Relaxed surfaces of FeAl6 (Cmcm)

Miller indices refer to the conventional cell with roughly a = 7.4 Å, b = 6.4 Å, c = 8.7 Å. A slab's termination, or an adsorbate's site, needn't be the most stable one. Unless it was free, the lattice is the bulk crystal's, which may come from another functional.

A (111) slab (24 Al and 4 Fe atoms), relaxed in r2SCAN:
28
Lattice="4.8862 0 0 0.6854 9.9405 0 0 0 21.4044" pbc="T T F"
Al 4.091 7.211 7.133
Al 2.705 9.658 7.218
Al 2.655 2.884 7.402
Al 0.402 4.643 7.544
Al 0.281 1.745 7.673
Fe 5.087 9.342 7.833
Al 1.531 7.424 8.314
Al 2.864 5.285 8.566
Al 3.316 0.994 9.349
Fe 4.054 3.418 9.409
Al 1.53 9.693 9.71
Al 4.032 8.133 9.779
Al 1.553 3.016 9.957
Al 0.41 5.579 10.098
Al 3.105 4.884 11.306
Al 1.962 7.447 11.447
Al 4.37 2.33 11.625
Al 1.985 0.77 11.694
Fe 4.347 7.044 11.995
Al 5.086 9.469 12.056
Al 0.652 5.178 12.838
Al 1.984 3.038 13.09
Fe 3.314 1.121 13.571
Al 3.234 8.718 13.731
Al 3.113 5.82 13.861
Al 0.861 7.579 14.002
Al 0.81 0.805 14.186
Al 4.311 3.252 14.271

A (111) slab with Cl added as an adsorbate (48 Al, 1 Cl and 8 Fe atoms), relaxed in r2SCAN with the first 28 atoms held:
57
Lattice="9.7724 0 0 0.6854 9.9405 0 0 0 21.4044" pbc="T T F"
Al 4.091 7.211 5.883
Al 8.977 7.211 5.883
Al 2.705 9.658 5.968
Al 7.592 9.658 5.968
Al 2.655 2.884 6.152
Al 7.541 2.884 6.152
Al 0.402 4.643 6.294
Al 5.288 4.643 6.294
Al 0.281 1.745 6.423
Al 5.168 1.745 6.423
Fe 5.087 9.342 6.583
Fe 9.974 9.342 6.583
Al 1.531 7.424 7.064
Al 6.417 7.424 7.064
Al 2.864 5.285 7.316
Al 7.75 5.285 7.316
Al 3.316 0.994 8.099
Al 8.202 0.994 8.099
Fe 4.054 3.418 8.159
Fe 8.941 3.418 8.159
Al 4.032 8.133 8.529
Al 8.918 8.133 8.529
Al 1.53 9.693 8.46
Al 6.416 9.693 8.46
Al 1.553 3.016 8.707
Al 6.439 3.016 8.707
Al 0.41 5.579 8.848
Al 5.296 5.579 8.848
Al 3.105 4.877 10.032
Al 7.989 4.891 10.06
Al 1.965 7.445 10.209
Al 6.857 7.447 10.19
Al 1.988 0.756 10.444
Al 4.37 2.312 10.375
Al 9.248 2.329 10.373
Al 6.872 0.76 10.452
Fe 9.243 7.04 10.709
Fe 4.353 7.047 10.797
Al 9.969 9.461 10.817
Al 5.083 9.436 10.876
Al 0.63 5.174 11.582
Al 5.534 5.171 11.595
Al 1.982 3.045 11.815
Al 6.871 3.04 11.826
Fe 3.303 1.136 12.315
Fe 8.201 1.133 12.324
Al 8.115 8.716 12.508
Al 3.079 5.78 12.559
Al 8.027 5.892 12.621
Al 3.233 8.704 12.565
Al 5.788 7.513 12.813
Al 0.826 7.568 12.772
Al 0.825 0.81 12.933
Al 5.699 0.843 12.935
Al 4.299 3.252 13.024
Al 9.198 3.257 13.019
Cl 4.544 7.785 14.668

A (111) slab with Cl added as an adsorbate (48 Al, 1 Cl and 8 Fe atoms), relaxed in r2SCAN with the first 28 atoms held:
57
Lattice="9.7724 0 0 0.6854 9.9405 0 0 0 21.4044" pbc="T T F"
Al 4.091 7.211 5.883
Al 8.977 7.211 5.883
Al 2.705 9.658 5.968
Al 7.592 9.658 5.968
Al 2.655 2.884 6.152
Al 7.541 2.884 6.152
Al 0.402 4.643 6.294
Al 5.288 4.643 6.294
Al 0.281 1.745 6.423
Al 5.168 1.745 6.423
Fe 5.087 9.342 6.583
Fe 9.974 9.342 6.583
Al 1.531 7.424 7.064
Al 6.417 7.424 7.064
Al 2.864 5.285 7.316
Al 7.75 5.285 7.316
Al 3.316 0.994 8.099
Al 8.202 0.994 8.099
Fe 4.054 3.418 8.159
Fe 8.941 3.418 8.159
Al 4.032 8.133 8.529
Al 8.918 8.133 8.529
Al 1.53 9.693 8.46
Al 6.416 9.693 8.46
Al 1.553 3.016 8.707
Al 6.439 3.016 8.707
Al 0.41 5.579 8.848
Al 5.296 5.579 8.848
Al 3.081 4.897 10.028
Al 7.983 4.881 10.058
Al 1.953 7.443 10.189
Al 6.842 7.439 10.191
Al 6.883 0.768 10.447
Al 9.262 2.342 10.387
Al 4.369 2.37 10.42
Al 1.969 0.878 10.453
Fe 9.228 7.033 10.733
Fe 4.337 7.04 10.752
Al 5.06 9.486 10.775
Al 10 9.464 10.826
Al 0.628 5.139 11.555
Al 5.482 5.141 11.646
Al 6.871 3.031 11.852
Al 2.123 3.135 12.023
Fe 3.337 1.134 12.326
Fe 8.214 1.117 12.323
Al 3.206 8.739 12.436
Al 8.148 8.699 12.49
Al 3.071 5.807 12.578
Al 7.991 5.813 12.613
Al 5.751 7.602 12.715
Al 0.854 7.54 12.757
Al 5.706 0.738 12.923
Al 0.833 0.854 12.944
Al 9.198 3.25 13.039
Al 4.387 3.189 13.36
Cl 4.985 3.535 15.391

A (111) slab (48 Al and 8 Fe atoms), relaxed in HSE06+D4 with the first 28 atoms held:
56
Lattice="9.7724 0 0 0.6854 9.9405 0 0 0 21.4044" pbc="T T F"
Al 4.091 7.211 5.883
Al 8.977 7.211 5.883
Al 2.705 9.658 5.968
Al 7.592 9.658 5.968
Al 2.655 2.884 6.152
Al 7.541 2.884 6.152
Al 0.402 4.643 6.294
Al 5.288 4.643 6.294
Al 0.281 1.745 6.423
Al 5.168 1.745 6.423
Fe 5.087 9.342 6.583
Fe 9.974 9.342 6.583
Al 1.531 7.424 7.064
Al 6.417 7.424 7.064
Al 2.864 5.285 7.316
Al 7.75 5.285 7.316
Al 3.316 0.994 8.099
Al 8.202 0.994 8.099
Fe 4.054 3.418 8.159
Fe 8.941 3.418 8.159
Al 4.032 8.133 8.529
Al 8.918 8.133 8.529
Al 1.53 9.693 8.46
Al 6.416 9.693 8.46
Al 1.553 3.016 8.707
Al 6.439 3.016 8.707
Al 0.41 5.579 8.848
Al 5.296 5.579 8.848
Al 3.098 4.891 10.02
Al 7.984 4.891 10.02
Al 1.968 7.442 10.138
Al 6.854 7.442 10.138
Al 4.37 2.334 10.326
Al 9.256 2.334 10.326
Al 1.988 0.763 10.402
Al 6.874 0.763 10.402
Fe 4.347 7.037 10.746
Fe 9.233 7.037 10.746
Al 5.084 9.468 10.756
Al 9.97 9.468 10.756
Al 0.642 5.168 11.557
Al 5.528 5.168 11.557
Al 1.963 3.016 11.744
Al 6.849 3.016 11.744
Fe 3.311 1.12 12.247
Fe 8.197 1.12 12.247
Al 3.235 8.747 12.415
Al 8.121 8.747 12.415
Al 3.11 5.793 12.561
Al 7.996 5.793 12.561
Al 0.896 7.562 12.673
Al 5.782 7.562 12.673
Al 0.787 0.807 12.889
Al 5.673 0.807 12.889
Al 4.267 3.235 12.955
Al 9.153 3.235 12.955

A (111) slab with Cl added as an adsorbate (48 Al, 1 Cl and 8 Fe atoms), relaxed in HSE06+D4 with the first 28 atoms held:
57
Lattice="9.7724 0 0 0.6854 9.9405 0 0 0 21.4044" pbc="T T F"
Al 4.091 7.211 5.883
Al 8.977 7.211 5.883
Al 2.705 9.658 5.968
Al 7.592 9.658 5.968
Al 2.655 2.884 6.152
Al 7.541 2.884 6.152
Al 0.402 4.643 6.294
Al 5.288 4.643 6.294
Al 0.281 1.745 6.423
Al 5.168 1.745 6.423
Fe 5.087 9.342 6.583
Fe 9.974 9.342 6.583
Al 1.531 7.424 7.064
Al 6.417 7.424 7.064
Al 2.864 5.285 7.316
Al 7.75 5.285 7.316
Al 3.316 0.994 8.099
Al 8.202 0.994 8.099
Fe 4.054 3.418 8.159
Fe 8.941 3.418 8.159
Al 4.032 8.133 8.529
Al 8.918 8.133 8.529
Al 1.53 9.693 8.46
Al 6.416 9.693 8.46
Al 1.553 3.016 8.707
Al 6.439 3.016 8.707
Al 0.41 5.579 8.848
Al 5.296 5.579 8.848
Al 3.101 4.89 10
Al 7.99 4.9 10.021
Al 6.865 7.448 10.141
Al 1.978 7.446 10.162
Al 4.373 2.324 10.327
Al 9.245 2.33 10.318
Al 1.987 0.74 10.405
Al 6.865 0.754 10.408
Fe 9.245 7.034 10.702
Fe 4.363 7.037 10.763
Al 5.07 9.423 10.84
Al 9.957 9.458 10.767
Al 0.639 5.185 11.569
Al 5.515 5.165 11.566
Al 1.959 3.03 11.704
Al 6.845 3.026 11.723
Fe 3.297 1.141 12.236
Fe 8.19 1.136 12.247
Al 8.11 8.739 12.442
Al 3.088 5.809 12.519
Al 8.023 5.872 12.564
Al 3.257 8.731 12.559
Al 5.804 7.498 12.735
Al 0.864 7.576 12.7
Al 0.808 0.815 12.88
Al 5.68 0.856 12.888
Al 9.152 3.248 12.946
Al 4.25 3.243 12.96
Cl 4.528 7.82 14.58
